Relaxed point defects in Hg2SnSiP4 (I-4)

Each is one defect in a periodic cell, named by the atoms that it adds and removes. Nearby atoms may have rearranged, and its site needn't be the most stable one. Unless it was free, the lattice is the bulk crystal's, which may come from another functional.

One Hg vacancy (Hg15P32Si8Sn8), relaxed in r2SCAN:
63
Lattice="-11.5635 0 0 0 -11.5635 0 17.3452 17.3452 11.119" pbc="T T T"
Sn -8.728 -8.738 0.033
Hg -5.782 -5.782 0
Hg 0 -5.782 0.012
Sn -2.836 -2.826 0.033
P -1.489 -1.115 1.308
P 1.489 1.115 1.308
P -7.392 -7.116 1.474
P -1.572 -7.134 1.497
P -4.172 -4.448 1.474
P 1.572 -4.43 1.497
P -7.374 -1.324 1.486
P -4.189 1.324 1.486
Hg -0.078 -2.758 2.653
Si -2.866 -0.041 2.747
Si 2.866 0.041 2.747
Hg 0.078 2.758 2.653
Si -2.871 -5.779 2.775
Si 2.871 -5.784 2.775
Hg -5.781 -2.892 2.763
Hg -5.782 2.892 2.763
P -1.537 -4.445 4.041
P 1.537 4.445 4.041
P 4.208 -4.481 4.067
P -4.21 -1.316 4.071
P 1.567 -1.299 4.058
P -1.567 1.299 4.058
P 4.21 1.316 4.071
P -4.208 4.481 4.067
Hg 2.868 -2.892 5.555
Sn 0 0 5.554
Sn 5.782 0 5.559
Hg -2.868 2.892 5.555
Hg 2.89 2.914 5.564
Sn 0 5.782 5.559
Sn 5.782 5.782 5.565
Hg 8.674 8.65 5.564
P 7.098 1.572 7.048
P 4.466 9.992 7.048
P 1.301 1.574 7.052
P 4.482 4.214 7.061
P 10.226 4.245 7.078
P 1.337 7.319 7.078
P 7.081 7.349 7.061
P 10.262 9.99 7.052
Si 11.561 2.911 8.344
Si 11.566 8.652 8.344
Si 5.823 2.916 8.372
Si 5.74 8.647 8.372
Hg 2.889 11.563 8.356
Hg 8.674 11.564 8.356
Hg 8.539 5.704 8.466
Hg 3.024 5.86 8.466
P 12.915 4.21 9.622
P 10.211 7.353 9.622
P 7.106 9.971 9.633
P 12.898 9.954 9.645
P 4.458 13.156 9.633
P 10.229 13.173 9.645
P 6.897 4.293 9.811
P 4.667 7.27 9.811
Hg 11.563 5.782 11.107
Sn 14.519 8.617 11.086
Sn 8.608 14.51 11.086

One interstitial H atom (HHg8P16Si4Sn4), relaxed in r2SCAN with the lattice free:
33
Lattice="-5.8411 5.8414 -0.0053 -5.8307 0.0002 11.0947 11.682 11.7028 -22.1784" pbc="T T T"
Hg 6.123 15.058 -19.819
Si 8.74 11.724 -19.4
Sn 5.89 11.625 -16.563
Hg 2.903 14.744 -16.59
Si 5.841 8.765 -13.844
P 4.495 13.292 -12.618
P 1.341 15.92 -12.574
Sn 2.948 14.607 -11.114
P 4.161 10.428 -9.669
P 1.605 13.037 -9.614
H -0.846 13.478 -7.714
P 1.576 10.373 -7.061
P -1.764 12.824 -6.842
Sn 0 5.873 -5.536
P 1.322 7.46 -4.059
P -1.317 10.073 -4.032
Hg -2.949 11.677 -2.797
Hg -2.911 5.841 -2.739
P -1.318 7.446 -1.47
P -4.516 10.066 -1.484
Sn -2.924 8.751 -0.01
Hg -5.828 11.686 0.003
P -1.604 4.492 1.477
P -4.233 7.164 1.484
Si -2.952 5.785 2.75
Hg -5.844 8.75 2.758
P -7.419 7.146 4.046
P -4.205 4.542 4.139
Hg -8.727 8.703 5.571
P -7.124 4.277 7.046
P -4.516 1.574 7.055
Si -5.832 2.917 8.322
Hg -5.816 0.045 11.026

One interstitial He atom (HeHg16P32Si8Sn8), relaxed in r2SCAN with the lattice free:
65
Lattice="-11.573 -0.0042 0 -0.0042 -11.5769 0 17.3532 -17.3591 11.1324" pbc="T T T"
P -1.613 -12.881 1.447
P 1.608 -4.49 1.447
P -7.377 -12.903 1.489
P -4.199 -10.257 1.479
P 1.598 -10.247 1.487
P -7.378 -7.118 1.479
P -1.603 -7.124 1.487
P -4.2 -4.473 1.489
Hg -0.004 -14.474 2.604
Hg -5.791 -14.476 2.781
Si -2.901 -11.577 2.779
Si 2.902 -11.566 2.784
Hg -5.789 -8.688 2.776
Hg -0.002 -8.686 2.774
Si -2.907 -5.805 2.784
Si 2.896 -5.794 2.779
P -1.577 -16.071 4.031
P 1.568 -12.877 4.031
P 4.21 -16.064 4.071
P -4.219 -12.884 4.071
P -1.572 -10.277 4.067
P 4.226 -10.265 4.072
P -4.23 -7.106 4.072
P 1.567 -7.095 4.067
He -0.004 -14.474 5.302
Sn -0.004 -17.367 5.555
Sn 5.778 -17.368 5.559
Hg -2.891 -14.476 5.566
Hg 2.882 -14.472 5.566
Sn -0.005 -11.581 5.555
Sn 5.787 -11.576 5.559
Hg -2.894 -8.688 5.559
Hg 2.889 -8.683 5.559
P 1.294 -21.587 7.042
P 7.08 -21.581 7.049
P 4.48 -18.94 7.049
P 10.266 -18.933 7.042
P 7.082 -15.798 7.044
P 4.482 -13.145 7.044
P 1.324 -15.833 7.091
P 10.24 -13.111 7.091
Hg 2.881 -23.158 8.336
Si 5.78 -20.26 8.344
Si 11.567 -20.258 8.336
Hg 8.679 -17.363 8.336
Si 5.782 -14.472 8.336
Si 11.569 -14.47 8.344
Hg 8.651 -23.125 8.375
Hg 2.909 -17.395 8.375
P 7.097 -24.75 9.636
P 12.891 -24.745 9.636
P 4.45 -21.563 9.633
P 10.249 -21.554 9.641
P 7.11 -18.958 9.633
P 12.884 -18.963 9.641
P 4.463 -15.771 9.636
P 10.242 -15.771 9.636
Sn 8.672 -26.044 11.124
Sn 14.457 -26.05 11.124
Hg 11.571 -23.155 11.125
Hg 17.325 -23.169 11.116
Sn 14.448 -20.268 11.123
Sn 8.685 -20.249 11.123
Hg 11.563 -17.362 11.125
Hg 5.808 -17.347 11.116

One interstitial Ni atom (Hg16NiP32Si8Sn8), relaxed in r2SCAN with the lattice free:
65
Lattice="-11.5863 -0.0101 -0.0028 -0.0101 -11.5806 -0.0071 17.367 -17.3492 11.135" pbc="T T T"
Sn -8.698 -8.706 -0.007
Hg 0.046 -11.639 0.065
P -4.222 -4.489 1.449
P 1.639 -4.532 1.398
P -7.384 -12.907 1.467
P -1.669 -12.927 1.508
P -4.239 -10.208 1.457
P 1.598 -10.248 1.512
P -7.39 -7.133 1.47
P -1.607 -7.12 1.477
Hg -5.809 -14.496 2.747
Si -2.927 -11.547 2.737
Hg 0.294 -14.554 2.769
Si 2.934 -11.559 2.785
Hg -5.803 -8.679 2.773
Hg -0.004 -8.658 2.791
Si -2.915 -5.787 2.756
Si 2.906 -5.809 2.776
Ni -2.094 -13.903 3.475
P -1.616 -16.037 4.017
P -4.149 -12.941 3.976
P -1.596 -10.254 4.039
P 4.204 -16.063 4.056
P 1.633 -12.848 4.101
P 4.27 -10.289 4.086
P -4.229 -7.094 4.058
P 1.567 -7.079 4.081
Sn 5.761 -17.388 5.535
Sn -0.035 -17.322 5.533
Sn -0.049 -11.596 5.512
Sn 5.853 -11.647 5.548
Hg 2.895 -8.711 5.546
Hg 2.914 -14.488 5.603
Hg -2.905 -8.679 5.554
Hg 8.629 -14.572 5.812
P 1.258 -21.602 6.998
P 7.081 -21.589 7.03
P 4.466 -18.948 7.037
P 10.272 -18.924 7.022
P 7.027 -15.874 7.12
P 1.289 -15.801 7.055
P 4.496 -13.154 7.074
P 10.281 -13.125 7.083
Hg 2.863 -23.137 8.288
Hg 8.654 -23.13 8.35
Si 5.777 -20.271 8.325
Si 11.571 -20.256 8.31
Hg 2.897 -17.368 8.35
Hg 8.711 -17.411 8.386
Si 5.76 -14.489 8.388
Si 11.584 -14.46 8.354
P 7.1 -24.759 9.634
P 12.911 -24.736 9.607
P 4.434 -21.563 9.606
P 10.265 -21.563 9.617
P 7.101 -18.979 9.641
P 12.89 -18.956 9.611
P 10.25 -15.766 9.637
P 4.468 -15.817 9.691
Sn 14.461 -26.034 11.113
Hg 5.721 -23.172 11.083
Hg 11.577 -23.179 11.104
Sn 8.715 -20.252 11.104
Sn 14.449 -20.257 11.108
Hg 11.603 -17.352 11.121

One interstitial Co atom (CoHg16P32Si8Sn8, net moment 1.2 μB), relaxed in r2SCAN with the lattice free:
65
Lattice="-11.5979 0.0036 -0.0012 0.0036 -11.6195 0.0012 -17.4011 17.4332 11.1412" pbc="T T T"
Sn -8.71 -8.701 0.01
Hg -11.559 -0.055 0.106
P -9.946 -4.532 1.409
P -13.201 -7.127 1.487
P -7.398 -7.124 1.488
P -4.214 -4.473 1.484
P -13.31 -1.293 1.549
P -7.385 -1.3 1.49
P -9.996 1.357 1.528
P -4.281 1.459 1.452
Si -14.576 0.13 2.715
Si -14.523 -5.817 2.769
Si -8.683 -5.806 2.79
Hg -11.281 -2.988 2.8
Hg -5.808 -2.882 2.784
Si -8.66 0.042 2.801
Hg -11.599 2.952 2.805
Hg -5.843 2.954 2.809
Co -13.718 -2.458 3.47
P -15.72 -1.312 3.972
P -13.203 1.362 4.047
P -13.207 -4.526 4.067
P -7.379 -4.474 4.081
P -9.968 -1.243 4.119
P -7.323 1.302 4.109
P -15.847 4.52 4.085
P -10.02 4.53 4.093
Sn -11.642 0.028 5.533
Sn -17.329 -0.058 5.569
Hg -14.514 2.928 5.575
Hg -8.691 2.896 5.559
Sn -17.431 5.811 5.562
Sn -11.598 5.853 5.582
Hg -20.284 8.732 5.618
Hg -14.568 8.597 5.854
P -21.923 1.599 7.026
P -16.099 1.592 7.063
P -18.721 4.245 7.066
P -12.911 4.256 7.053
P -21.895 7.414 7.085
P -18.698 10.057 7.099
P -12.909 10.085 7.084
P -16.174 7.316 7.164
Si -23.205 2.928 8.337
Hg -20.315 11.674 8.311
Si -17.403 2.92 8.352
Hg -20.287 5.836 8.382
Hg -14.471 5.775 8.422
Si -17.44 8.715 8.418
Si -23.201 8.754 8.363
Hg -14.524 11.659 8.373
P -21.891 4.235 9.635
P -24.535 7.447 9.649
P -21.866 10.069 9.619
P -24.51 13.235 9.642
P -18.749 13.25 9.639
P -16.083 4.21 9.676
P -18.72 7.382 9.729
P -16.084 10.031 9.661
Hg -23.191 5.846 11.133
Sn -20.314 8.763 11.116
Hg -23.199 11.62 11.135
Hg -17.463 11.628 11.108
Sn -26.061 14.551 11.126
Sn -20.332 14.551 11.126

One interstitial Mg atom (Hg16MgP32Si8Sn8), relaxed in r2SCAN with the lattice free:
65
Lattice="-11.7889 -0.0004 0.006 -0.0005 -11.6839 0.0068 17.6769 -17.5316 11.0887" pbc="T T T"
Sn -8.985 -8.739 0.034
Sn -8.811 -2.973 0.047
Sn -2.995 -8.756 0.058
Hg -0.062 -5.885 0.069
Hg -5.939 -5.84 0.071
Sn -3.002 -2.965 0.067
Hg -5.745 -11.874 0.249
Mg -0.181 -11.664 0.167
P 1.566 -10.413 1.497
P -7.599 -7.172 1.483
P 1.572 -4.526 1.484
P -7.566 -13.035 1.567
P -1.745 -13.014 1.568
P -4.29 -10.333 1.6
P -1.674 -7.197 1.557
P -4.335 -4.518 1.562
Hg -0.048 -14.607 2.743
Si 2.896 -11.688 2.814
Hg -0.063 -8.833 2.802
Hg -5.995 -8.749 2.76
Si -2.998 -5.854 2.814
Si 2.88 -5.853 2.754
Hg -5.924 -14.607 2.877
Si -3.012 -11.693 2.891
P 4.175 -16.205 4.043
P 1.583 -7.203 4.015
P -1.619 -16.242 4.074
P 1.531 -13.001 4.066
P 4.251 -10.38 4.075
P -4.38 -7.143 4.072
P -4.33 -13.021 4.178
P -1.683 -10.36 4.159
Sn 0.047 -17.543 5.498
Sn 5.734 -17.542 5.495
Hg 2.918 -8.759 5.542
Hg 8.626 -20.454 5.58
Hg -2.838 -14.621 5.585
Hg 2.839 -14.621 5.551
Sn -0.046 -11.696 5.568
Sn 5.822 -11.689 5.575
P 10.572 -19.285 6.94
P 6.99 -15.775 6.919
P 1.338 -21.835 7.021
P 4.436 -13.235 7.013
P 7.111 -21.808 7.112
P 4.484 -19.13 7.086
P 1.287 -15.945 7.095
P 10.459 -13.257 7.103
Hg 2.886 -23.376 8.341
Si 11.841 -20.554 8.332
Si 5.728 -14.515 8.327
Hg 8.789 -23.374 8.366
Si 5.698 -20.559 8.373
Hg 2.918 -17.501 8.384
Si 11.852 -14.513 8.373
Hg 7.395 -17.558 8.499
Hg 10.192 -17.495 8.52
P 7.138 -24.954 9.594
P 10.44 -21.8 9.604
P 13.13 -19.188 9.622
P 13.154 -24.904 9.669
P 4.421 -21.862 9.677
P 4.519 -15.894 9.674
P 6.857 -19.405 9.932
P 10.72 -27.342 9.96

One interstitial Li atom (Hg16LiP32Si8Sn8), relaxed in r2SCAN with the lattice free:
65
Lattice="-11.6049 0.0073 0 0.0073 -11.6052 0 17.4183 -17.4188 11.1649" pbc="T T T"
Sn -8.706 -8.71 0.005
Sn -2.903 -8.714 0.004
Sn -8.709 -2.907 0.001
P -7.4 -12.926 1.483
P -1.615 -12.924 1.474
P -4.223 -10.276 1.491
P 1.6 -10.285 1.514
P -1.584 -7.151 1.491
P -7.407 -7.142 1.514
P -4.192 -4.503 1.474
P 1.593 -4.501 1.483
Hg -5.852 -14.504 2.792
Hg 0.052 -14.528 2.792
Si -2.911 -11.575 2.786
Si 2.903 -11.623 2.794
Hg -5.809 -8.717 2.8
Hg 0.002 -8.71 2.8
Si -2.896 -5.852 2.786
Si 2.895 -5.812 2.794
Li -2.9 -14.516 2.907
P -1.568 -16.164 4.119
P 4.226 -16.119 4.094
P -4.232 -12.868 4.119
P 1.579 -12.921 4.094
P -1.57 -10.301 4.084
P 4.222 -10.317 4.089
P -4.237 -7.126 4.084
P 1.576 -7.117 4.089
Sn 0.046 -17.429 5.625
Sn 5.805 -17.429 5.577
Hg 2.903 -14.52 5.579
Sn 0 -11.61 5.577
Sn 5.76 -11.61 5.625
Hg -2.903 -8.714 5.57
Hg 2.899 -8.717 5.581
Hg 8.705 -14.523 5.715
P 1.309 -21.644 7.071
P 7.123 -21.65 7.074
P 4.504 -19.001 7.071
P 10.294 -19.002 7.074
P 7.09 -15.871 7.104
P 1.322 -15.828 7.098
P 4.484 -13.212 7.098
P 10.32 -13.176 7.104
Hg 2.89 -23.223 8.366
Hg 8.697 -23.223 8.386
Si 5.814 -20.324 8.359
Si 11.604 -20.328 8.359
Hg 2.922 -17.422 8.366
Hg 8.72 -17.429 8.386
Si 5.798 -14.528 8.392
Si 11.613 -14.519 8.392
P 4.498 -21.643 9.642
P 12.919 -19.009 9.642
P 7.136 -24.827 9.675
P 12.944 -24.816 9.684
P 10.278 -21.62 9.663
P 7.139 -19.032 9.663
P 4.474 -15.836 9.684
P 10.282 -15.825 9.675
Hg 11.544 -23.253 11.135
Sn 14.511 -20.33 11.076
Hg 5.874 -17.399 11.135
Hg 5.805 -23.23 11.156
Hg 11.613 -17.422 11.156

One interstitial Ag atom (AgHg16P32Si8Sn8), relaxed in r2SCAN with the lattice free:
65
Lattice="-11.6912 -0.0061 -0.0043 -0.0062 -11.731 0.0019 -17.5234 17.5855 11.0801" pbc="T T T"
P -4.008 -4.742 1.238
P -7.671 -1.119 1.22
P -13.22 -7.242 1.443
P -7.457 -7.222 1.483
P -10.08 -4.55 1.497
P -13.245 -1.285 1.504
P -10.127 1.425 1.451
P -4.169 1.375 1.489
Ag -5.76 -1.37 2.55
Si -14.512 -5.946 2.745
Hg -5.815 -4.081 2.674
Hg -11.668 -2.922 2.75
Si -8.827 0.084 2.712
Si -8.818 -5.938 2.776
Si -14.496 0.1 2.809
Hg -5.815 2.937 2.762
Hg -11.656 2.969 2.753
P -13.23 -4.576 4.016
P -10.108 -1.268 4.011
P -7.414 1.322 4.02
P -15.913 4.541 4.034
P -13.184 1.415 4.075
P -10.109 4.507 4.08
P -7.582 -4.672 4.204
P -15.74 -1.192 4.162
Sn -11.668 0.023 5.54
Sn -17.484 0.052 5.547
Hg -20.431 2.888 5.527
Sn -11.657 5.87 5.54
Hg -14.578 8.67 5.536
Hg -20.453 -2.761 5.552
Hg -14.58 2.964 5.559
Sn -17.507 5.786 5.595
P -22.041 1.585 7.032
P -16.193 1.636 7.033
P -18.852 4.23 7.039
P -12.965 4.295 7.037
P -16.21 7.433 7.028
P -22.026 7.488 6.966
P -12.984 10.125 6.967
P -18.785 10.18 7.021
Si -23.349 8.806 8.249
Hg -14.579 11.723 8.237
Si -23.347 2.937 8.297
Si -17.515 2.938 8.322
Hg -20.435 5.899 8.254
Hg -14.591 5.851 8.337
Si -17.504 8.804 8.296
Hg -20.399 11.769 8.323
P -24.689 7.513 9.542
P -21.99 10.093 9.529
P -16.19 4.243 9.598
P -22.001 4.26 9.563
P -18.843 7.485 9.561
P -16.16 10.125 9.557
P -24.699 13.352 9.553
P -18.828 13.371 9.616
Hg -23.472 11.597 10.907
Hg -23.257 5.976 10.952
Sn -26.286 8.799 11.047
Hg -17.483 11.728 11.043
Sn -26.318 14.6 11.048
Hg -17.505 5.885 11.051
Sn -20.411 8.803 11.054
Sn -20.382 14.752 11.071

One interstitial C atom (CHg16P32Si8Sn8), relaxed in r2SCAN with the lattice free:
65
Lattice="-11.5527 0.0197 -0.0463 0.0196 -11.5789 0.0526 -17.3144 17.3478 11.1577" pbc="T T T"
Sn -2.887 -2.874 0.029
P -4.365 1.442 0.983
P -13.519 -0.758 1.25
P -9.917 -4.532 1.42
P -13.14 -7.167 1.464
P -7.333 -7.147 1.495
P -4.178 -4.517 1.488
P -7.316 -1.344 1.457
P -9.936 1.323 1.456
C -3.174 0.417 1.701
Hg -5.65 2.834 2.638
Si -14.418 -5.807 2.749
Si -8.606 0.005 2.748
Hg -11.628 2.797 2.747
Si -8.634 -5.825 2.779
Hg -5.71 -2.898 2.777
Hg -11.237 -3.115 3.071
Si -14.305 -0.159 3.262
P -7.245 1.285 4.041
P -15.748 4.461 4.019
P -9.999 4.452 4.011
P -13.101 -4.499 4.096
P -7.315 -4.515 4.082
P -9.927 -1.261 4.11
P -15.756 -1.465 4.301
P -13.04 1.307 4.326
Hg -8.594 2.91 5.477
Sn -17.352 5.752 5.507
Sn -17.331 -0.013 5.611
Hg -14.485 2.964 5.647
Sn -11.523 5.759 5.559
Hg -8.639 8.633 5.564
Sn -11.454 -0.003 5.711
Hg -14.416 8.551 5.701
P -21.699 1.639 7.034
P -21.784 7.344 7.029
P -18.642 9.991 7.036
P -16.011 1.547 7.103
P -18.617 4.194 7.058
P -12.816 4.221 7.09
P -16.062 7.256 7.074
P -12.835 9.983 7.054
Si -23.058 2.895 8.326
Si -23.097 8.697 8.297
Si -17.323 8.656 8.326
Hg -20.153 11.672 8.283
Si -17.317 2.869 8.385
Hg -14.47 5.709 8.377
Hg -20.199 5.774 8.385
Hg -14.439 11.552 8.365
P -24.512 7.434 9.533
P -21.806 10.115 9.489
P -16.015 9.968 9.648
P -24.403 13.166 9.584
P -15.976 4.137 9.713
P -21.76 4.153 9.661
P -18.621 7.386 9.653
P -18.631 13.166 9.667
Hg -23.277 5.741 10.939
Sn -20.247 8.823 10.955
Hg -28.789 5.781 11.135
Sn -25.998 8.7 11.127
Hg -23.13 11.561 11.129
Sn -25.953 14.445 11.114
Hg -17.373 11.525 11.162

One interstitial N atom (Hg16NP32Si8Sn8, net moment 1 μB), relaxed in r2SCAN with the lattice free:
65
Lattice="-11.5785 0.0523 -0.0379 0.0522 -11.6129 0.0779 -17.4102 17.4235 11.0058" pbc="T T T"
Sn -8.676 -2.883 0.006
Sn -2.874 -2.899 0.049
Hg -0.051 0.025 0.028
Hg -0.007 -5.82 0.051
P -4.624 1.66 1.182
P -7.423 -6.999 1.42
P -13.14 -7.142 1.487
P -4.153 -4.504 1.528
P -9.982 -4.442 1.502
P -13.108 -1.339 1.517
P -7.33 -1.343 1.504
P -9.952 1.34 1.463
N -3.892 0.772 2.242
Hg -11.622 2.879 2.728
Si -14.425 -5.799 2.778
Si -8.691 -5.763 2.798
Hg -11.54 -2.887 2.788
Hg -5.725 -2.901 2.833
Si -8.644 0.01 2.768
Hg -6.031 3.141 2.77
Si -14.396 -0.164 2.961
P -7.278 1.284 4.049
P -15.8 4.495 4.005
P -10.012 4.482 4.005
P -13.078 -4.528 4.091
P -7.311 -4.523 4.095
P -9.943 -1.304 4.085
P -13.064 1.245 4.12
P -15.702 -1.47 4.235
Sn -17.292 -0.003 5.521
Hg -14.47 2.87 5.481
Hg -8.641 2.906 5.486
Sn -17.384 5.816 5.49
Sn -11.565 5.784 5.51
Hg -20.264 8.739 5.461
Sn -11.485 0.001 5.601
Hg -14.427 8.576 5.604
P -18.665 10.058 6.948
P -16.033 1.583 7.035
P -21.79 1.67 7.002
P -18.655 4.244 7.011
P -12.858 4.207 7.001
P -16.082 7.325 7.031
P -21.845 7.412 6.962
P -12.878 10.038 6.971
Si -23.148 8.785 8.209
Hg -20.21 11.724 8.161
Si -17.341 2.92 8.316
Si -23.124 2.966 8.288
Hg -14.502 5.706 8.277
Hg -20.251 5.841 8.29
Si -17.374 8.718 8.258
Hg -14.495 11.609 8.252
P -24.56 7.51 9.443
P -21.833 10.159 9.41
P -24.507 13.271 9.497
P -21.801 4.254 9.62
P -18.69 7.437 9.575
P -16.069 10.029 9.557
P -18.702 13.239 9.557
P -16.042 4.205 9.656
Hg -23.405 5.789 10.855
Sn -20.329 8.824 10.903
Sn -26.097 8.759 11.013
Hg -23.143 11.686 10.958

One interstitial Zn atom (Hg16P32Si8Sn8Zn), relaxed in r2SCAN with the lattice free:
65
Lattice="-11.6398 -0.0323 -0.0003 -0.0323 -11.6873 -0.0209 17.4114 -17.4624 11.0701" pbc="T T T"
Sn -8.733 -8.764 0.002
Sn -2.913 -8.795 0.049
Sn -8.76 -2.877 0.039
Hg -5.74 -0.098 0.045
Hg -0.04 -11.599 0.063
Zn -2.733 -2.717 0.267
Hg -5.935 -5.491 0.375
P -7.45 -13.018 1.524
P -1.624 -12.9 1.512
P -4.227 -10.36 1.511
P 1.606 -10.271 1.517
P -7.444 -7.158 1.484
P -1.636 -7.131 1.481
P 1.564 -4.479 1.461
P -4.066 -4.288 1.534
Hg -0.054 -14.523 2.672
Hg -5.799 -8.722 2.744
Hg -5.758 -14.507 2.814
Si -2.861 -11.608 2.834
Si 2.912 -11.615 2.794
Hg -0.024 -8.696 2.785
Si -2.942 -5.772 2.785
Si 2.882 -5.783 2.765
P -1.595 -16.164 4.019
P 4.234 -16.172 3.991
P -4.219 -12.887 4.118
P 1.541 -12.905 4.058
P -1.57 -10.278 4.128
P 4.251 -10.282 4.058
P -4.262 -7.108 4.053
P 1.574 -7.096 4.058
Hg 2.698 -14.73 5.348
Hg 8.655 -20.354 5.527
Hg 2.95 -20.333 5.505
Sn -0.053 -17.48 5.504
Sn 5.791 -17.452 5.531
Hg -2.894 -14.563 5.518
Sn -0.01 -11.631 5.595
Sn 5.871 -11.493 5.567
P 4.743 -13.451 6.736
P 1.176 -21.551 6.936
P 4.511 -19.02 7.03
P 10.203 -18.94 6.977
P 1.262 -15.971 7.048
P 7.172 -15.918 7.001
P 7.132 -21.669 7.085
P 10.313 -13.213 7.058
Hg 2.88 -12.943 8.123
Si 5.837 -20.3 8.349
Si 11.502 -20.212 8.266
Si 11.539 -14.653 8.321
Si 5.89 -14.615 8.305
Hg 8.718 -23.302 8.357
Hg 2.844 -17.579 8.392
Hg 8.689 -17.444 8.364
Sn 13.744 -22.018 9.399
P 7.103 -24.925 9.583
P 10.239 -21.609 9.591
P 12.995 -19.204 9.649
P 7.132 -18.97 9.64
P 4.46 -15.859 9.57
P 12.704 -25.043 9.71
P 10.266 -15.926 9.661
P 4.56 -21.388 9.793
Hg 5.675 -23.313 10.977
